Relaxed structures from a DFT study of the reaction SiH3CH3(g) → SiH2CH3* + H* (dissociative adsorption) at the two atoms of one dimer (bare Si and bare Si) on clean Si(001)-2×1, with one Ga atom just under the site

They can include metastable forms and reference structures, such as a clean host or a free molecule. Learned potentials proposed many of the starting structures, and made any amorphous part.

A slab (CGaH38Si112, net moment 1 μB), relaxed in r2SCAN+rVV10 with the first 64 atoms held:
152
Lattice="15.3748 0 0 0 15.3748 0 0 0 27.5" pbc="T T F"
H 1.922 0.789 6
H 5.766 0.789 6
H 9.609 0.789 6
H 13.453 0.789 6
H 1.922 3.055 6
H 5.766 3.055 6
H 9.609 3.055 6
H 13.453 3.055 6
H 1.922 4.633 6
H 5.766 4.633 6
H 9.609 4.633 6
H 13.453 4.633 6
H 1.922 6.899 6
H 5.766 6.899 6
H 9.609 6.899 6
H 13.453 6.899 6
H 1.922 8.476 6
H 5.766 8.476 6
H 9.609 8.476 6
H 13.453 8.476 6
H 1.922 10.742 6
H 5.766 10.742 6
H 9.609 10.742 6
H 13.453 10.742 6
H 1.922 12.32 6
H 5.766 12.32 6
H 9.609 12.32 6
H 13.453 12.32 6
H 1.922 14.586 6
H 5.766 14.586 6
H 9.609 14.586 6
H 13.453 14.586 6
Si 1.922 1.922 6.968
Si 5.766 1.922 6.968
Si 9.609 1.922 6.968
Si 13.453 1.922 6.968
Si 1.922 5.766 6.968
Si 5.766 5.766 6.968
Si 9.609 5.766 6.968
Si 13.453 5.766 6.968
Si 1.922 9.609 6.968
Si 5.766 9.609 6.968
Si 9.609 9.609 6.968
Si 13.453 9.609 6.968
Si 1.922 13.453 6.968
Si 5.766 13.453 6.968
Si 9.609 13.453 6.968
Si 13.453 13.453 6.968
Si 0 1.922 8.327
Si 3.844 1.922 8.327
Si 7.687 1.922 8.327
Si 11.531 1.922 8.327
Si 0 5.766 8.327
Si 3.844 5.766 8.327
Si 7.687 5.766 8.327
Si 11.531 5.766 8.327
Si 0 9.609 8.327
Si 3.844 9.609 8.327
Si 7.687 9.609 8.327
Si 11.531 9.609 8.327
Si 0 13.453 8.327
Si 3.844 13.453 8.327
Si 7.687 13.453 8.327
Si 11.531 13.453 8.327
Si 7.674 0.001 9.683
Si 11.595 -0.001 9.682
Si 3.856 3.839 9.68
Si 7.629 3.849 9.695
Si 11.53 3.849 9.695
Si 15.303 3.844 9.678
Si 3.903 7.69 9.675
Si 7.673 7.678 9.696
Si 11.581 7.683 9.691
Si 15.354 7.69 9.682
Si 3.868 11.529 9.686
Si 7.627 11.532 9.68
Si 11.554 11.536 9.68
Si 15.319 11.533 9.678
Si 3.909 15.372 9.677
Si 15.364 15.372 9.68
Si 9.641 0.003 10.946
Si 1.883 3.838 10.932
Si 1.948 7.689 10.935
Si 1.898 11.526 10.937
Si 9.586 11.547 10.929
Si 1.957 15.372 10.938
Si 9.573 3.898 10.985
Si 9.636 7.673 10.975
Si 5.726 3.848 11.137
Si 13.419 3.85 11.139
Si 5.779 7.68 11.131
Si 13.479 7.695 11.138
Si 5.745 11.516 11.144
Si 13.436 11.536 11.13
Si 5.794 15.362 11.131
Si 13.49 15.365 11.132
Si 9.619 9.626 12.236
Si 1.925 1.919 12.264
Si 9.63 1.944 12.254
Si 1.885 5.762 12.252
Si 1.935 9.607 12.27
Si 1.935 13.448 12.262
Si 9.62 13.46 12.28
Si 9.597 5.784 12.395
Si 5.746 1.911 12.528
Si 13.476 1.912 12.524
Si 5.69 5.766 12.533
Si 13.465 5.776 12.55
Si 13.463 9.625 12.537
Si 5.783 13.442 12.543
Si 13.462 13.447 12.55
Si 5.798 9.589 12.551
Si 11.42 9.55 13.747
Si 3.736 1.812 13.807
Si 11.46 1.805 13.765
Si 7.784 1.874 13.754
Si 0.11 2.023 13.799
Si 0.098 5.655 13.8
Si 3.685 5.874 13.772
Si 3.764 9.486 13.796
Si 0.112 9.715 13.796
Si 7.843 9.691 13.784
Si 0.12 13.339 13.797
Si 7.793 13.263 13.823
Si 11.428 13.547 13.796
Si 3.756 13.558 13.792
Si 11.489 5.933 13.852
Ga 7.593 5.727 13.963
Si 2.837 3.841 14.529
Si 0.988 7.684 14.53
Si 2.895 11.52 14.519
Si 8.719 15.261 14.506
Si 0.998 15.37 14.531
Si 10.732 3.857 14.563
Si 8.701 7.683 14.605
Si 10.606 11.537 14.701
Si 8.461 3.764 14.938
Si 10.933 0 15.246
Si 0.677 11.524 15.245
Si 0.614 3.838 15.26
Si 3.209 7.678 15.254
Si 10.956 7.776 15.25
Si 8.284 11.477 15.311
Si 3.222 15.365 15.257
H 13.31 10.374 16.268
H 11.176 11.51 16.368
H 13.498 13.445 16.47
Si 12.523 11.282 17.126
C 13.262 12.952 17.414
H 14.192 12.841 17.977
H 12.579 13.591 17.975
H 12.051 10.604 18.354

A slab (CGaH38Si112, net moment 1 μB), relaxed in r2SCAN+rVV10 with the first 64 atoms held:
152
Lattice="15.3748 0 0 0 15.3748 0 0 0 27.5" pbc="T T F"
H 1.922 0.789 6
H 5.766 0.789 6
H 9.609 0.789 6
H 13.453 0.789 6
H 1.922 3.055 6
H 5.766 3.055 6
H 9.609 3.055 6
H 13.453 3.055 6
H 1.922 4.633 6
H 5.766 4.633 6
H 9.609 4.633 6
H 13.453 4.633 6
H 1.922 6.899 6
H 5.766 6.899 6
H 9.609 6.899 6
H 13.453 6.899 6
H 1.922 8.476 6
H 5.766 8.476 6
H 9.609 8.476 6
H 13.453 8.476 6
H 1.922 10.742 6
H 5.766 10.742 6
H 9.609 10.742 6
H 13.453 10.742 6
H 1.922 12.32 6
H 5.766 12.32 6
H 9.609 12.32 6
H 13.453 12.32 6
H 1.922 14.586 6
H 5.766 14.586 6
H 9.609 14.586 6
H 13.453 14.586 6
Si 1.922 1.922 6.968
Si 5.766 1.922 6.968
Si 9.609 1.922 6.968
Si 13.453 1.922 6.968
Si 1.922 5.766 6.968
Si 5.766 5.766 6.968
Si 9.609 5.766 6.968
Si 13.453 5.766 6.968
Si 1.922 9.609 6.968
Si 5.766 9.609 6.968
Si 9.609 9.609 6.968
Si 13.453 9.609 6.968
Si 1.922 13.453 6.968
Si 5.766 13.453 6.968
Si 9.609 13.453 6.968
Si 13.453 13.453 6.968
Si 0 1.922 8.327
Si 3.844 1.922 8.327
Si 7.687 1.922 8.327
Si 11.531 1.922 8.327
Si 0 5.766 8.327
Si 3.844 5.766 8.327
Si 7.687 5.766 8.327
Si 11.531 5.766 8.327
Si 0 9.609 8.327
Si 3.844 9.609 8.327
Si 7.687 9.609 8.327
Si 11.531 9.609 8.327
Si 0 13.453 8.327
Si 3.844 13.453 8.327
Si 7.687 13.453 8.327
Si 11.531 13.453 8.327
Si 7.671 0.002 9.684
Si 11.595 -0.001 9.68
Si 3.857 3.839 9.68
Si 7.628 3.848 9.695
Si 11.531 3.849 9.695
Si 15.305 3.843 9.678
Si 3.904 7.691 9.677
Si 7.672 7.68 9.699
Si 11.58 7.684 9.692
Si 15.356 7.69 9.681
Si 3.869 11.529 9.687
Si 7.626 11.531 9.68
Si 11.554 11.536 9.679
Si 15.32 11.532 9.677
Si 3.908 15.372 9.678
Si 15.366 15.372 9.679
Si 9.639 0.006 10.942
Si 1.884 3.839 10.932
Si 1.949 7.69 10.936
Si 1.897 11.526 10.938
Si 9.585 11.545 10.928
Si 1.957 15.372 10.939
Si 9.573 3.894 10.984
Si 9.636 7.676 10.979
Si 5.726 3.847 11.138
Si 13.42 3.847 11.136
Si 5.778 7.684 11.137
Si 13.48 7.693 11.134
Si 5.745 11.516 11.147
Si 13.436 11.535 11.126
Si 5.792 15.359 11.135
Si 13.491 15.366 11.126
Si 9.62 9.629 12.245
Si 1.924 1.92 12.264
Si 9.632 1.943 12.258
Si 1.886 5.763 12.251
Si 1.933 9.608 12.272
Si 1.931 13.448 12.262
Si 9.617 13.463 12.27
Si 9.596 5.781 12.389
Si 5.745 1.91 12.53
Si 13.477 1.911 12.522
Si 5.689 5.767 12.533
Si 13.469 5.773 12.543
Si 13.466 9.622 12.533
Si 13.462 13.449 12.54
Si 5.797 9.595 12.561
Si 5.78 13.44 12.55
Si 3.734 1.812 13.807
Si 11.465 1.793 13.768
Si 7.784 1.87 13.758
Si 0.109 2.027 13.798
Si 0.099 5.659 13.798
Si 3.685 5.874 13.773
Si 11.491 5.916 13.837
Si 3.757 9.493 13.805
Si 11.43 9.546 13.751
Si 0.108 9.721 13.798
Si 7.847 9.701 13.798
Si 0.113 13.347 13.793
Si 7.799 13.267 13.821
Si 11.428 13.549 13.776
Si 3.748 13.551 13.798
Ga 7.594 5.731 13.957
Si 0.992 0 14.531
Si 2.836 3.841 14.528
Si 0.985 7.69 14.53
Si 2.871 11.521 14.536
Si 8.729 15.261 14.509
Si 10.742 3.844 14.563
Si 8.698 7.687 14.608
Si 10.623 11.54 14.694
Si 8.469 3.766 14.922
Si 10.956 7.755 15.233
Si 10.947 15.359 15.248
Si 0.614 3.842 15.258
Si 3.205 7.678 15.254
Si 0.642 11.535 15.252
Si 8.307 11.491 15.317
Si 3.215 15.366 15.255
H 11.515 11.641 16.201
H 13.211 9.297 17.132
H 13.987 10.832 17.57
Si 11.524 11.004 17.627
H 10.35 10.113 17.693
C 13.159 10.159 17.8
H 11.345 12.205 18.473
H 13.278 9.802 18.827

A slab (CGaH38Si112, net moment 1 μB), relaxed in r2SCAN+rVV10 with the first 64 atoms held:
152
Lattice="15.3748 0 0 0 15.3748 0 0 0 27.5" pbc="T T F"
H 1.922 0.789 6
H 5.766 0.789 6
H 9.609 0.789 6
H 13.453 0.789 6
H 1.922 3.055 6
H 5.766 3.055 6
H 9.609 3.055 6
H 13.453 3.055 6
H 1.922 4.633 6
H 5.766 4.633 6
H 9.609 4.633 6
H 13.453 4.633 6
H 1.922 6.899 6
H 5.766 6.899 6
H 9.609 6.899 6
H 13.453 6.899 6
H 1.922 8.476 6
H 5.766 8.476 6
H 9.609 8.476 6
H 13.453 8.476 6
H 1.922 10.742 6
H 5.766 10.742 6
H 9.609 10.742 6
H 13.453 10.742 6
H 1.922 12.32 6
H 5.766 12.32 6
H 9.609 12.32 6
H 13.453 12.32 6
H 1.922 14.586 6
H 5.766 14.586 6
H 9.609 14.586 6
H 13.453 14.586 6
Si 1.922 1.922 6.968
Si 5.766 1.922 6.968
Si 9.609 1.922 6.968
Si 13.453 1.922 6.968
Si 1.922 5.766 6.968
Si 5.766 5.766 6.968
Si 9.609 5.766 6.968
Si 13.453 5.766 6.968
Si 1.922 9.609 6.968
Si 5.766 9.609 6.968
Si 9.609 9.609 6.968
Si 13.453 9.609 6.968
Si 1.922 13.453 6.968
Si 5.766 13.453 6.968
Si 9.609 13.453 6.968
Si 13.453 13.453 6.968
Si 0 1.922 8.327
Si 3.844 1.922 8.327
Si 7.687 1.922 8.327
Si 11.531 1.922 8.327
Si 0 5.766 8.327
Si 3.844 5.766 8.327
Si 7.687 5.766 8.327
Si 11.531 5.766 8.327
Si 0 9.609 8.327
Si 3.844 9.609 8.327
Si 7.687 9.609 8.327
Si 11.531 9.609 8.327
Si 0 13.453 8.327
Si 3.844 13.453 8.327
Si 7.687 13.453 8.327
Si 11.531 13.453 8.327
Si 7.67 0.001 9.684
Si 11.594 -0.001 9.681
Si 3.857 3.839 9.68
Si 7.628 3.849 9.695
Si 11.531 3.849 9.694
Si 15.305 3.844 9.677
Si 3.904 7.691 9.677
Si 7.672 7.679 9.699
Si 11.58 7.683 9.692
Si 15.357 7.689 9.68
Si 3.868 11.529 9.687
Si 7.625 11.532 9.68
Si 11.554 11.537 9.679
Si 15.32 11.533 9.676
Si 3.908 15.37 9.679
Si 15.365 15.372 9.679
Si 9.638 0.005 10.943
Si 1.885 3.838 10.932
Si 1.949 7.689 10.937
Si 1.897 11.526 10.938
Si 9.585 11.55 10.927
Si 1.956 15.37 10.94
Si 9.573 3.9 10.982
Si 9.636 7.675 10.979
Si 5.725 3.847 11.138
Si 13.421 3.849 11.135
Si 5.778 7.684 11.138
Si 13.482 7.692 11.132
Si 5.744 11.516 11.148
Si 13.437 11.537 11.125
Si 5.791 15.357 11.138
Si 13.491 15.366 11.127
Si 9.617 9.631 12.237
Si 1.924 1.918 12.263
Si 9.63 1.947 12.251
Si 1.886 5.761 12.252
Si 1.932 9.608 12.271
Si 1.929 13.447 12.265
Si 9.617 13.464 12.277
Si 9.598 5.782 12.395
Si 5.742 1.91 12.528
Si 13.481 1.913 12.519
Si 5.688 5.766 12.534
Si 13.47 5.774 12.546
Si 13.471 9.622 12.526
Si 13.464 13.45 12.543
Si 5.796 9.595 12.562
Si 5.778 13.436 12.556
Si 11.432 9.549 13.732
Si 3.732 1.808 13.807
Si 11.464 1.81 13.756
Si 7.783 1.872 13.751
Si 0.111 2.023 13.798
Si 0.1 5.655 13.799
Si 3.684 5.873 13.774
Si 11.495 5.928 13.844
Si 3.755 9.494 13.806
Si 0.109 9.718 13.797
Si 7.849 9.695 13.793
Si 0.113 13.34 13.8
Si 7.797 13.26 13.832
Si 3.743 13.548 13.802
Si 11.43 13.552 13.781
Ga 7.591 5.728 13.963
Si 2.836 3.839 14.528
Si 0.985 7.687 14.53
Si 2.861 11.518 14.541
Si 8.723 15.262 14.504
Si 0.996 15.369 14.532
Si 10.739 3.857 14.563
Si 8.701 7.682 14.606
Si 10.629 11.538 14.684
Si 8.467 3.764 14.925
Si 10.941 0.006 15.232
Si 10.958 7.775 15.227
Si 0.615 3.838 15.26
Si 3.205 7.677 15.254
Si 0.632 11.527 15.264
Si 8.316 11.477 15.32
Si 3.219 15.364 15.264
H 11.46 11.294 16.218
H 13.05 12.994 16.83
Si 12.075 12.059 17.428
H 10.233 13.642 17.785
H 12.75 10.949 18.137
C 10.688 12.839 18.367
H 9.92 12.102 18.607
H 11.067 13.264 19.299
